Relaxed point defects in Er6Cu2Al (Immm)

Each is one defect in a periodic cell, named by the atoms that it adds and removes. Nearby atoms may have rearranged, and its site needn't be the most stable one. Unless it was free, the lattice is the bulk crystal's, which may come from another functional.

One interstitial H atom (Al4Cu8Er24H), relaxed in r2SCAN with the lattice free:
37
Lattice="-9.1961 -0.0058 0.021 -0.006 -9.6226 -0.0069 -0.0228 0.0072 10.0037" pbc="T T T"
Cu -4.591 -4.796 1.208
Er -7.406 -9.609 1.721
Er -1.768 -9.6 1.727
Er -9.17 -6.649 2.396
Er -9.179 -2.951 2.4
Er -4.595 -7.746 2.603
Er -4.581 -1.822 2.606
Er -6.36 -4.786 3.278
Er -2.801 -4.789 3.251
Cu -9.174 -9.599 3.792
Al -4.586 -9.592 4.995
Er -7.18 -7.847 5.007
Er -1.997 -7.836 4.979
Cu -4.598 -6.387 5.001
Al -9.183 -4.813 5.013
Cu -4.592 -3.176 5.009
Er -7.172 -1.723 5.003
Er -1.996 -1.72 4.99
Cu -9.187 -9.585 6.201
Er -6.368 -4.783 6.747
Er -2.833 -4.78 6.739
Er -4.549 -7.738 7.379
Er -4.592 -1.815 7.403
H -6.894 -7.194 7.502
Er -0.043 -6.644 7.603
Er -9.19 -2.951 7.607
Er -1.759 -9.602 8.243
Er -7.42 -9.606 8.256
Cu -4.602 -4.803 8.802
Al -4.605 -9.575 9.991
Cu -9.19 -8.001 10.002
Er -6.609 -6.541 9.996
Er -2.595 -6.546 10.003
Al -9.202 -4.797 10.008
Er -6.61 -3.043 10.006
Er -2.59 -3.04 9.999
Cu -9.19 -1.59 10.001

One Er vacancy (Al6Cu12Er35), relaxed in r2SCAN:
53
Lattice="0 9.6339 0 0 0 -9.9919 -13.7978 -24.0847 14.9878" pbc="T T T"
Cu 0 8.438 -9.956
Cu 0 1.706 -9.917
Al 0 4.528 -9.555
Er 0 6.874 -7.675
Er -2.578 4.722 -6.852
Cu 0 9.419 -6.186
Cu -4.54 -6.405 -5.036
Cu -4.558 -3.32 -5.022
Er -1.994 -1.818 -4.95
Al -4.543 -0.005 -5.029
Er -1.947 1.765 -5.022
Al 0 4.931 -4.891
Cu 0 0.042 -3.797
Er -2.798 -4.834 -3.303
Er -4.605 -7.804 -2.635
Er -4.624 -1.881 -2.626
Er 0 3.031 -2.325
Er 0 6.666 -2.187
Er -7.437 -9.645 -1.752
Er -1.813 0.034 -1.757
Cu -4.608 -4.8 -1.223
Er -6.628 -6.566 -0.037
Er -6.609 -3.087 0.007
Er -2.575 -3.055 0
Al -4.613 -0.023 -0.009
Er -2.657 3.091 -0.042
Cu -4.569 -4.791 1.213
Er -7.404 -9.675 1.723
Er -1.847 0.131 1.76
Er -9.192 -12.621 2.361
Er -9.174 -6.698 2.37
Er -4.666 -7.78 2.585
Er -4.544 -1.905 2.605
Er -11.985 -14.417 3.239
Er -6.361 -4.828 3.244
Cu -9.19 -9.617 3.773
Er -11.223 -17.506 4.996
Al -9.184 -14.474 4.987
Er -11.141 -11.36 4.953
Er -7.17 -11.383 4.959
Er -7.189 -7.904 5.003
Cu -9.229 -9.608 6.209
Er -6.394 -4.858 6.719
Er -11.95 -14.319 6.756
Er -9.132 -12.597 7.581
Er -9.254 -6.722 7.601
Er -11.22 -19.362 8.135
Er -11.803 -16.269 10.038
Al -9.255 -14.455 9.959
Er -11.851 -12.686 9.966
Cu -9.258 -11.222 9.952
Cu -9.239 -8.137 9.966
Er -11 -9.651 11.685

One Cu vacancy (Al6Cu11Er36), relaxed in r2SCAN:
53
Lattice="0 9.6339 0 0 0 -9.9919 -13.7978 -24.0847 14.9878" pbc="T T T"
Cu 0 1.534 -9.984
Cu 0 8.1 -9.984
Er 0 3.017 -7.637
Er 0 6.617 -7.637
Er -2.802 -4.817 -6.707
Cu -4.6 -6.408 -4.984
Cu -4.6 -3.226 -4.984
Er -2.027 -1.752 -4.999
Al -4.6 0 -4.986
Er -2.027 1.752 -4.999
Al 0 4.817 -5.003
Cu 0 0 -4.04
Er -2.816 -4.817 -3.236
Er -4.595 -7.785 -2.59
Er -4.595 -1.849 -2.59
Er 0 2.957 -2.43
Er 0 6.677 -2.43
Er -1.742 0 -1.826
Er -7.422 -9.634 -1.735
Cu -4.596 -4.817 -1.179
Al 0 4.817 -0.06
Al -9.198 -14.451 0.01
Cu -9.198 -11.225 0.012
Cu -9.198 -8.043 0.012
Er -6.615 -6.571 0.011
Er -6.615 -3.063 0.011
Er -2.561 -3.047 0
Al -4.567 0 0.011
Er -2.561 3.047 0
Cu -4.574 -4.817 1.215
Er -7.404 -9.634 1.76
Er -1.746 0 1.758
Er -9.203 -12.602 2.406
Er -9.203 -6.666 2.406
Er -4.57 -7.785 2.608
Er -4.57 -1.849 2.608
Er -12.056 -14.451 3.17
Er -6.376 -4.817 3.26
Cu -9.202 -9.634 3.817
Er -11.236 -17.498 4.996
Al -9.231 -14.451 5.007
Er -11.236 -11.403 4.996
Er -7.183 -11.388 5.007
Er -7.183 -7.88 5.007
Cu -9.224 -9.634 6.211
Er -12.051 -14.451 6.754
Er -6.393 -4.817 6.756
Er -9.228 -12.602 7.604
Er -9.228 -6.666 7.604
Er -10.995 -9.634 8.28
Er -11.771 -16.202 9.988
Er -11.771 -12.699 9.988
Er -10.982 -9.634 11.752

One Al vacancy (Al5Cu12Er36), relaxed in r2SCAN:
53
Lattice="0 9.6339 0 0 0 -9.9919 -13.7978 -24.0847 14.9878" pbc="T T T"
Er -0.017 2.968 -7.601
Er -0.017 6.665 -7.601
Er -2.819 -4.817 -6.718
Cu -0.016 0 -6.218
Er -2.016 -1.732 -4.996
Er -2.016 1.732 -4.996
Al -0.02 4.817 -4.996
Cu -0.016 0 -3.774
Er -2.819 -4.817 -3.274
Er -4.583 -7.785 -2.605
Er -4.583 -1.848 -2.605
Er -0.017 2.968 -2.391
Er -0.017 6.665 -2.391
Er -7.366 -9.634 -1.769
Er -1.78 0 -1.722
Cu -4.583 -4.817 -1.222
Er -6.526 -6.559 0
Er -6.526 -3.075 0
Er -2.583 -3.085 0
Al -4.579 0 0
Er -2.583 3.085 0
Cu -4.583 -4.817 1.222
Er -1.78 0 1.722
Er -7.366 -9.634 1.769
Er -9.199 -12.653 2.179
Er -9.199 -6.615 2.179
Er -4.583 -7.785 2.605
Er -4.583 -1.848 2.605
Er -12.009 -14.451 3.261
Er -6.389 -4.817 3.261
Cu -9.199 -9.634 3.779
Cu -13.794 -22.451 4.996
Al -13.728 -19.268 4.996
Er -11.14 -17.477 4.996
Cu -13.794 -16.084 4.996
Al -9.199 -14.451 4.996
Er -11.14 -11.424 4.996
Er -7.257 -11.424 4.996
Er -7.257 -7.844 4.996
Cu -4.603 -6.45 4.996
Cu -4.603 -3.184 4.996
Al -4.669 0 4.996
Cu -9.199 -9.634 6.213
Er -12.009 -14.451 6.731
Er -6.389 -4.817 6.731
Er -9.199 -12.653 7.813
Er -9.199 -6.615 7.813
Er -11.031 -9.634 8.223
Er -11.871 -16.192 9.992
Er -11.871 -12.709 9.992
Cu -9.199 -10.966 9.992
Cu -9.199 -8.301 9.992
Er -11.031 -9.634 11.76
